Relaxed surfaces of C3S2 (Cmce)

Miller indices refer to the conventional cell with roughly a = 6.4 Å, b = 5.2 Å, c = 13.4 Å. A slab's termination, or an adsorbate's site, needn't be the most stable one. Unless it was free, the lattice is the bulk crystal's, which may come from another functional.

A (100) slab (24 C and 16 S atoms), relaxed in r2SCAN+rVV10:
40
Lattice="5.1425 0 0 0 12.9996 0 0 0 22.7971" pbc="T T F"
C 2.571 0 6.734
C 3.474 0.899 6.741
C 0.903 5.601 6.741
C 0 6.5 6.734
C 4.24 7.398 6.741
C 1.669 12.101 6.741
S 4.573 1.997 6.756
S 2.002 4.503 6.756
S 3.14 8.497 6.756
S 0.569 11.003 6.756
C 0 0 9.859
C 0.892 0.909 9.857
S 1.974 2.026 9.855
S 4.545 4.474 9.855
C 3.464 5.591 9.857
C 2.571 6.5 9.859
C 1.679 7.409 9.857
S 0.597 8.525 9.855
S 3.169 10.974 9.855
C 4.25 12.09 9.857
C 2.571 0 12.938
C 3.464 0.909 12.94
S 4.545 2.026 12.942
S 1.974 4.474 12.942
C 0.892 5.591 12.94
C 0 6.5 12.938
C 4.25 7.409 12.94
S 3.169 8.525 12.942
S 0.597 10.974 12.942
C 1.679 12.09 12.94
S 2.002 1.997 16.041
S 4.573 4.503 16.041
S 0.569 8.497 16.041
S 3.14 11.003 16.041
C 0 0 16.063
C 0.903 0.899 16.056
C 3.474 5.601 16.056
C 2.571 6.5 16.063
C 1.669 7.398 16.056
C 4.24 12.101 16.056

A (201) slab (24 C and 16 S atoms), relaxed in r2SCAN+rVV10:
40
Lattice="5.1425 0 0 -2.5712 13.3562 0 0 0 24.9776" pbc="T T F"
S 0.625 9.9 6.786
C 1.691 11.004 7.019
C 2.573 11.903 7.216
C -1.678 12.788 7.42
S 1.981 0.513 7.676
S 4.559 2.971 8.231
C 3.468 4.051 8.467
C 2.571 4.934 8.666
C 1.673 5.811 8.881
S 0.58 6.883 9.152
S 3.163 9.265 9.832
C -0.896 10.354 10.068
C -0.003 11.241 10.263
C 0.89 12.127 10.461
S 1.973 13.215 10.705
S 1.969 2.244 11.249
C 0.886 3.331 11.501
C -0.007 4.216 11.706
C -0.898 5.102 11.912
S 3.165 6.191 12.168
S 0.593 8.566 12.81
C 1.673 9.654 13.065
C 2.565 10.541 13.272
C -1.685 11.426 13.477
S -0.602 12.512 13.729
S 4.544 1.542 14.273
C 3.461 2.63 14.517
C 2.568 3.516 14.715
C 1.675 4.403 14.91
S 0.591 5.492 15.146
S 3.151 7.874 15.826
C -0.899 8.946 16.096
C 0 9.823 16.311
C 0.897 10.705 16.51
S 1.988 11.786 16.747
S 1.981 0.888 17.301
C 0.893 1.968 17.557
C 0.001 2.854 17.762
C 4.262 3.753 17.959
S 3.196 4.857 18.192

A (101) slab (24 C and 16 S atoms), relaxed in r2SCAN+rVV10:
40
Lattice="5.1425 0 0 0 14.373 0 0 0 26.4272" pbc="T T F"
S 0.619 8.525 6.751
C 1.69 9.546 7.224
C 2.572 10.379 7.614
C 3.462 11.201 8.005
S 4.548 12.204 8.486
S 1.98 0.146 9.503
S 3.217 7.191 9.591
C 0.889 1.158 9.951
C 4.269 8.232 10.061
C 5.135 1.984 10.322
C 0 9.077 10.446
C 4.239 2.799 10.715
C 0.882 9.913 10.827
S 3.15 3.795 11.203
S 1.952 10.939 11.296
S 4.533 13.185 12.315
S 0.593 5.973 12.438
C 3.455 14.202 12.782
C 1.674 6.993 12.893
C 2.565 0.658 13.162
C 2.565 7.824 13.265
C 1.674 1.488 13.534
C 3.455 8.652 13.645
S 0.593 2.508 13.989
S 4.533 9.67 14.113
S 1.952 11.916 15.131
S 3.15 4.687 15.224
C 0.882 12.942 15.6
C 4.239 5.682 15.713
C 0 13.778 15.981
C 5.135 6.498 16.106
C 4.269 0.25 16.367
C 0.889 7.324 16.476
S 3.217 1.291 16.836
S 1.98 8.336 16.924
S 4.548 10.651 17.941
C 3.462 11.654 18.423
C 2.572 12.476 18.813
C 1.69 13.309 19.203
S 0.619 14.329 19.676

A (111) slab (18 C and 12 S atoms), relaxed in r2SCAN+rVV10:
30
Lattice="4.0012 0 0 0.6966 13.5836 0 0 0 25.2027" pbc="T T F"
S 2.125 9.991 6.782
S 3.776 6.919 7.864
C 2.795 10.806 7.923
C 0.422 5.578 8.314
C 0.953 4.484 8.689
C 3.346 11.468 8.861
C 1.475 3.389 9.084
S 2.103 2.055 9.567
C 3.902 12.1 9.818
S 1.379 8.694 10.515
S 4.569 12.876 10.987
S 2.99 5.696 11.63
C 2.052 9.501 11.66
C 3.684 4.41 12.161
C 0.259 3.363 12.601
C 2.608 10.155 12.601
C 0.835 2.316 13.042
C 3.164 10.809 13.543
S 1.53 1.03 13.573
S 0.647 7.434 14.216
S 3.838 11.616 14.688
C 1.314 8.21 15.385
S 2.417 4.672 15.636
C 3.044 3.337 16.119
C 1.87 8.842 16.342
C 3.567 2.242 16.513
C 0.096 1.148 16.889
C 2.421 9.503 17.279
S 1.44 13.39 17.338
S 3.091 10.319 18.421

A (110) slab (18 C and 12 S atoms), relaxed in r2SCAN+rVV10:
30
Lattice="4.0012 0 0 0 12.9996 0 0 0 26.4604" pbc="T T F"
S 2.091 10.982 6.772
C 2.75 12.134 7.582
C 3.287 0.074 8.251
S 3.814 8.431 8.699
C 3.814 1.018 8.927
C 0.473 7.309 9.549
S 0.446 2.171 9.751
C 1.017 6.396 10.25
S 1.35 11.008 10.687
C 1.564 5.507 10.981
C 2.032 12.12 11.532
S 2.222 4.416 11.87
C 2.597 0.023 12.232
S 3.011 8.491 12.637
C 3.167 0.907 12.95
C 3.701 7.407 13.51
S 3.858 1.992 13.824
C 0.27 6.523 14.229
S 0.645 10.916 14.59
C 0.835 5.62 14.929
C 1.303 12.007 15.479
S 1.517 4.508 15.773
C 1.85 12.896 16.21
S 2.421 8.671 16.709
C 2.394 0.809 16.912
C 3.054 7.518 17.534
S 3.054 1.932 17.761
C 3.582 6.574 18.21
C 0.117 5.634 18.879
S 0.777 4.482 19.688

A (203) slab (30 C and 20 S atoms), relaxed in r2SCAN+rVV10:
50
Lattice="5.1425 0 0 -2.5712 15.924 0 0 0 29.7154" pbc="T T F"
S 0.607 7.163 6.72
C 1.681 8.073 7.375
C 2.566 8.817 7.912
C 3.461 9.546 8.449
S -0.591 10.436 9.108
S 3.231 5.316 9.269
C -0.857 6.246 9.929
C 0.015 7.004 10.466
S 1.984 12.509 10.513
C 0.893 7.762 10.992
C 0.892 13.431 11.123
S 1.959 8.692 11.637
C -0.004 14.184 11.626
S 0.656 3.523 11.802
C -0.899 14.923 12.152
C 1.696 4.476 12.451
S -1.986 15.824 12.803
C 2.559 5.25 12.981
S -0.609 10.714 13.04
C 3.433 6.012 13.506
C -1.685 11.636 13.677
S -0.648 6.947 14.153
C 2.569 12.389 14.195
S 3.171 1.837 14.379
C 1.679 13.144 14.703
C 4.249 2.766 15.006
S 0.598 14.073 15.325
C -0.005 3.522 15.519
S 1.923 8.965 15.57
C 0.882 4.273 16.039
C 0.862 9.901 16.215
S 1.957 5.194 16.682
C -0.013 10.664 16.74
S 0.58 0.085 16.892
C -0.878 11.437 17.268
C 1.666 0.983 17.547
S -1.92 12.39 17.915
C 2.561 1.719 18.076
S -0.619 7.223 18.083
C 3.458 2.467 18.585
C 3.456 8.15 18.73
S 4.551 3.383 19.203
C 2.577 8.906 19.258
C 1.705 9.663 19.796
S 0.65 10.592 20.456
S 1.975 5.466 20.602
C 0.884 6.354 21.264
C -0.011 7.083 21.804
C -0.895 7.824 22.343
S 3.173 8.732 23.001

A (001) slab (6 C and 4 S atoms), relaxed in r2SCAN+rVV10:
10
Lattice="4.0012 0 0 -0.6966 3.9401 0 0 0 24.1698" pbc="T T F"
S 2.882 3.436 6.715
C 2.212 2.638 7.867
C 1.659 1.978 8.805
C 1.096 1.307 9.73
S 0.413 0.492 10.864
S 2.065 2.462 13.306
C 2.748 3.277 14.439
C 0.006 0.008 15.365
C 0.56 0.668 16.303
S 1.229 1.466 17.455

A (113) slab (24 C and 16 S atoms), relaxed in r2SCAN+rVV10 with the first 19 atoms held:
40
Lattice="4.0012 0 0 -1.9115 17.5701 0 0 0 27.9988" pbc="T T F"
S 0.566 7.46 11.765
S -1.087 10.583 11.942
C 2.223 11.968 12.087
C 2.608 4.317 12.198
C 1.652 13.102 12.198
C 1.081 14.235 12.309
S 0.39 15.62 12.453
S 0.649 1.173 12.63
C 3.179 4.534 13.316
C 1.341 1.448 13.995
S -0.131 4.81 14.68
S 2.218 7.933 14.857
C 1.527 9.317 15.002
C 1.911 1.666 15.113
C 0.956 10.451 15.113
C 0.385 11.584 15.224
S -0.307 12.969 15.368
S 2.042 16.092 15.545
C 2.482 1.884 16.231
S 2.266 6.294 6.736
C 2.889 6.652 8.113
C -0.599 6.936 9.243
S 1.401 3.735 9.709
C -0.072 7.174 10.379
C 2.061 4.06 11.076
C -1.294 16.339 16.927
S 3.162 2.166 17.6
S 1.45 5.318 17.81
C 0.774 6.712 17.939
C 0.218 7.853 18.043
C -0.743 16.54 18.059
C -0.328 8.998 18.166
S -0.987 10.394 18.329
C -0.196 16.78 19.183
S 0.467 17.082 20.556
S 0.629 2.716 20.787
C -0.035 4.117 20.914
C 3.419 5.262 21.013
C 2.872 6.408 21.118
S 2.215 7.808 21.245

A (112) slab (24 C and 16 S atoms), relaxed in r2SCAN+rVV10 with the first 13 atoms held:
40
Lattice="4.0012 0 0 1.3931 15.2015 0 0 0 28.3921" pbc="T T F"
C 2.037 6.603 11.456
C 2.608 7.032 12.511
S 0.649 4.029 13.539
C 3.179 7.46 13.567
S 2.301 0.93 13.964
C 4.386 14.745 14.087
C 4.957 13.611 14.196
C 1.527 12.477 14.305
S 2.218 11.091 14.428
C 1.341 4.561 14.825
S 3.87 7.992 14.853
C 1.911 4.989 15.881
C 2.482 5.417 16.936
S 2.272 8.038 6.777
C 2.898 8.626 8.071
C 3.417 9.097 9.134
S 1.343 6.078 10.169
C 3.952 9.52 10.21
S 3.047 2.963 10.568
C 3.708 1.559 10.676
C 0.249 0.411 10.766
C 2.177 14.459 10.859
S 2.819 13.05 10.968
S 4.601 10.034 11.524
S 3.964 1.989 16.877
S 3.138 14.164 17.441
C 3.778 12.751 17.518
C 4.308 11.595 17.592
C 4.854 10.449 17.692
S 1.519 9.049 17.81
C 0.632 2.486 18.187
S 3.17 5.942 18.228
C 1.189 2.891 19.26
C 1.74 3.319 20.325
S 2.299 12.156 20.738
C 2.951 10.755 20.871
C 3.494 9.606 20.984
C 4.04 8.462 21.093
S 0.702 7.06 21.224
S 2.408 3.851 21.623

A (010) slab (30 C and 20 S atoms), relaxed in r2SCAN+rVV10:
50
Lattice="6.1314 0 0 0 12.9996 0 0 0 27.8137" pbc="T T F"
S 0 8.452 6.807
S 3.066 11.048 6.807
C 0 7.318 7.872
C 3.066 12.182 7.872
C 3.066 0.105 8.747
C 0 6.395 8.747
S 3.066 8.506 9.372
S 0 10.993 9.372
C 3.066 1.032 9.624
C 0 5.468 9.624
C 3.066 7.374 10.438
C 0 12.126 10.438
S 3.066 2.163 10.686
S 0 4.337 10.686
C 0 0.044 11.321
C 3.066 6.455 11.321
S 0 8.507 11.914
S 3.066 10.993 11.914
C 0 0.939 12.229
C 3.066 5.561 12.229
C 0 7.4 13.005
C 3.066 12.1 13.005
S 0 2.034 13.331
S 3.066 4.466 13.331
C 3.066 0 13.907
C 0 6.5 13.907
S 3.066 8.534 14.482
S 0 10.966 14.482
C 3.066 0.9 14.809
C 0 5.6 14.809
C 3.066 7.438 15.585
C 0 12.061 15.585
S 3.066 2.007 15.9
S 0 4.493 15.9
C 3.066 6.544 16.493
C 0 12.955 16.493
S 0 8.663 17.128
S 3.066 10.837 17.128
C 0 0.874 17.376
C 3.066 5.626 17.376
C 0 7.532 18.19
C 3.066 11.968 18.19
S 0 2.006 18.441
S 3.066 4.493 18.441
C 0 6.605 19.067
C 3.066 12.895 19.067
C 3.066 0.818 19.942
C 0 5.682 19.942
S 3.066 1.952 21.007
S 0 4.548 21.007

A (011) slab (30 C and 20 S atoms), relaxed in r2SCAN+rVV10:
50
Lattice="6.1314 0 0 0 13.9798 0 0 0 28.3143" pbc="T T F"
S 3.066 10.236 6.89
S 3.066 6.746 8.259
C 3.066 10.832 8.326
C 3.066 5.296 8.824
S 0 9.091 9.188
C 3.066 4.112 9.29
C 3.066 11.318 9.501
C 3.066 2.925 9.756
S 3.066 1.48 10.322
C 0 9.733 10.602
S 0 5.832 10.665
C 3.066 11.788 10.687
C 0 4.383 11.231
S 3.066 8.102 11.573
C 0 3.201 11.703
C 0 10.251 11.766
S 3.066 12.369 12.126
C 0 2.016 12.175
S 0 0.567 12.733
C 0 10.75 12.939
S 3.066 4.827 12.968
C 3.066 8.738 12.991
C 3.066 3.414 13.617
S 0 7.131 13.951
C 3.066 2.261 14.157
C 3.066 9.251 14.157
S 0 11.371 14.364
C 3.066 1.107 14.698
C 3.066 9.763 15.323
S 3.066 13.674 15.346
C 0 7.751 15.375
S 0 3.954 15.582
C 0 2.505 16.14
S 3.066 6.132 16.188
C 0 8.251 16.548
C 0 1.32 16.611
S 3.066 10.399 16.742
C 0 0.138 17.083
C 3.066 6.713 17.628
S 0 12.669 17.649
C 0 8.768 17.712
S 3.066 3.042 17.992
C 3.066 1.597 18.558
C 3.066 7.183 18.813
C 3.066 0.409 19.024
S 0 9.411 19.127
C 3.066 13.206 19.49
C 3.066 7.669 19.989
S 3.066 11.755 20.055
S 3.066 8.265 21.424

A (021) slab (30 C and 20 S atoms), relaxed in r2SCAN+rVV10 with the first 25 atoms held:
50
Lattice="6.1314 0 0 3.0657 13.2514 0 0 0 28.8048" pbc="T T F"
S 6.131 7.257 11.373
C 6.131 11.755 11.644
S 3.066 9.641 11.845
S 3.066 3.001 11.915
C 6.131 5.948 12.211
C 6.131 12.478 12.693
C 6.131 4.88 12.905
C 3.066 10.532 13.118
C 6.131 3.811 13.6
S 3.066 6.758 13.896
S 3.066 0.118 13.966
C 3.066 11.256 14.167
S 6.131 2.502 14.438
S 6.131 9.142 14.367
C 3.066 5.449 14.734
C 3.066 11.979 15.215
C 3.066 4.381 15.428
C 6.131 10.033 15.64
C 3.066 3.312 16.122
S 6.131 6.259 16.418
S 3.066 12.871 16.489
C 6.131 10.757 16.689
S 3.066 8.643 16.89
S 3.066 2.003 16.96
C 6.131 4.95 17.256
S 3.066 10.781 6.789
C 3.066 11.657 8.074
S 3.066 7.731 8.817
C 3.066 12.373 9.125
S 6.131 10.155 9.313
C 3.066 6.424 9.661
C 3.066 13.106 10.169
C 3.066 5.36 10.358
C 6.131 11.039 10.591
C 3.066 4.296 11.062
S 6.131 0.754 11.433
C 6.131 11.481 17.737
C 6.131 3.881 17.951
C 3.066 9.5 18.184
C 6.131 2.811 18.641
S 3.066 5.821 19.009
S 6.131 12.376 19.008
C 3.066 10.201 19.249
S 6.131 1.498 19.475
C 3.066 4.505 19.832
C 3.066 10.915 20.302
C 3.066 3.426 20.512
C 3.066 2.358 21.203
S 3.066 11.797 21.582
S 3.066 1.049 22.042
